Relaxed surfaces of Hf4CN (Imma)

Miller indices refer to the conventional cell with roughly a = 6.5 Å, b = 6.5 Å, c = 9.1 Å. A slab's termination, or an adsorbate's site, needn't be the most stable one. Unless it was free, the lattice is the bulk crystal's, which may come from another functional.

A (110) slab (6 C, 24 Hf and 6 N atoms), relaxed in r2SCAN:
36
Lattice="6.4514 0 0 -0.0309 6.4513 0 0 0 26.5164" pbc="T T F"
C 4.818 1.635 7.428
N 4.807 4.83 7.461
Hf 3.289 3.241 7.62
Hf 3.275 6.443 7.642
Hf 6.369 0.005 7.651
Hf 6.337 3.249 7.658
Hf 4.822 1.618 9.804
Hf 1.584 1.669 9.817
C 3.211 3.232 9.842
Hf 1.581 4.817 9.809
Hf 4.818 4.833 9.818
N 6.42 3.233 9.852
Hf 0.035 3.226 12.045
Hf 0.027 0.021 12.148
N 1.589 1.626 12.102
Hf 3.14 3.234 12.064
C 1.574 4.856 12.102
Hf 3.157 0.03 12.157
N 3.202 0.02 14.414
C 6.433 0.021 14.415
Hf 1.599 1.58 14.359
Hf 1.574 4.902 14.369
Hf 4.803 1.579 14.452
Hf 4.779 4.925 14.471
Hf 3.245 0.016 16.699
Hf 6.394 0.027 16.708
C 4.801 1.649 16.675
Hf 3.179 3.253 16.713
Hf 6.394 3.264 16.699
N 4.787 4.859 16.664
Hf 1.56 1.729 18.874
Hf 4.81 1.728 18.897
Hf 1.559 4.792 18.865
Hf 4.803 4.776 18.859
C 3.196 3.249 19.089
N 6.391 3.254 19.055

A (101) slab (4 C, 16 Hf and 4 N atoms), relaxed in r2SCAN with the first 12 atoms held:
24
Lattice="6.4514 0 0 3.1999 5.6019 0 0 0 24.204" pbc="T T F"
C 3.231 1.875 10.133
N 6.456 1.875 10.133
C 8.056 4.676 10.133
Hf 4.854 0.945 11.406
Hf 1.613 1.006 11.435
Hf 3.189 3.724 11.438
Hf 6.499 3.703 11.435
N 1.62 2.813 12.766
Hf 3.193 1.923 14.097
Hf 6.503 1.902 14.094
Hf 8.079 4.62 14.097
Hf 4.839 4.681 14.126
N 4.861 0.949 7.778
Hf 3.313 0.051 8.771
Hf 6.388 0.063 8.792
Hf 4.849 2.715 8.792
Hf 1.617 2.811 8.9
C 1.635 0.953 15.393
N 3.222 3.742 15.389
C 6.464 3.748 15.393
Hf 1.626 2.816 16.643
Hf 4.84 2.901 16.68
Hf 3.293 5.565 16.68
Hf 6.369 5.569 16.713

A (001) slab (6 C, 24 Hf and 6 N atoms), relaxed in r2SCAN with the first 12 atoms held:
36
Lattice="6.4565 0 0 0 6.4772 0 0 0 26.4297" pbc="T T F"
C 3.228 0 12.078
Hf 1.648 1.619 12.051
Hf 4.809 1.619 12.051
C 3.228 3.239 12.078
Hf 1.648 4.858 12.106
Hf 4.809 4.858 12.106
Hf 3.228 3.299 14.329
Hf 3.228 6.417 14.329
Hf 0 3.299 14.379
N 1.614 4.858 14.354
N 4.842 4.858 14.354
Hf 0 6.417 14.379
C 0 0.007 7.457
C 0 3.231 7.457
Hf 1.532 1.619 7.634
Hf 4.925 1.619 7.634
Hf 1.535 4.858 7.647
Hf 4.921 4.858 7.647
Hf 0 0.023 9.806
Hf 3.228 0.061 9.81
N 1.609 1.619 9.83
N 4.847 1.619 9.83
Hf 0 3.215 9.806
Hf 3.228 3.178 9.81
C 0 0.011 16.592
Hf 1.614 1.619 16.63
Hf 4.843 1.619 16.63
C 0 3.228 16.592
Hf 1.577 4.858 16.639
Hf 4.879 4.858 16.639
Hf 0 0.099 18.801
Hf 3.228 0.088 18.782
Hf 0 3.139 18.801
Hf 3.228 3.15 18.782
N 1.595 1.619 18.999
N 4.861 1.619 18.999

A (211) slab (8 C, 32 Hf and 8 N atoms), relaxed in r2SCAN with the first 17 atoms held:
48
Lattice="6.4514 0 0 3.169 10.7123 0 0 0 26.7217" pbc="T T F"
Hf 1.602 2.487 11.612
Hf 4.813 2.525 11.667
Hf 3.221 7.833 11.669
Hf 6.362 7.849 11.682
C 4.805 6.362 12.337
Hf 3.248 4.874 12.992
Hf 6.389 4.891 13.005
Hf 4.797 10.198 13.008
Hf 8.008 10.237 13.063
N 4.82 3.445 13.714
C 3.179 8.801 13.714
N 6.405 8.801 13.714
Hf 3.251 1.999 14.423
Hf 6.393 2.015 14.436
Hf 4.802 7.365 14.365
Hf 8.013 7.404 14.42
C 4.836 0.528 15.091
Hf 1.606 0.432 7.678
Hf 4.849 0.438 7.737
C 6.401 9.673 8.149
N 3.184 9.682 8.188
Hf 3.125 2.943 8.925
Hf 6.538 2.959 8.893
Hf 4.785 8.403 8.989
Hf 8.022 8.397 8.963
C 1.611 1.475 9.613
Hf 1.595 5.332 10.245
Hf 0.023 0.014 10.296
Hf 3.233 0.016 10.285
Hf 4.812 5.36 10.331
N 3.218 3.941 10.928
C 6.425 3.937 10.926
N 4.793 9.283 10.994
Hf 1.591 4.481 15.714
Hf 4.822 4.396 15.762
Hf 3.105 9.741 15.784
Hf 6.476 9.727 15.77
N 6.434 2.949 16.478
C 3.198 2.958 16.472
N 8.021 8.36 16.525
Hf 6.485 6.848 17.039
Hf 3.103 6.863 17.04
Hf 4.813 1.545 17.078
Hf 1.592 1.602 17.249
C 8.032 5.498 17.883
Hf 3.104 3.982 18.418
Hf 6.515 3.973 18.377
N 1.575 2.744 18.949
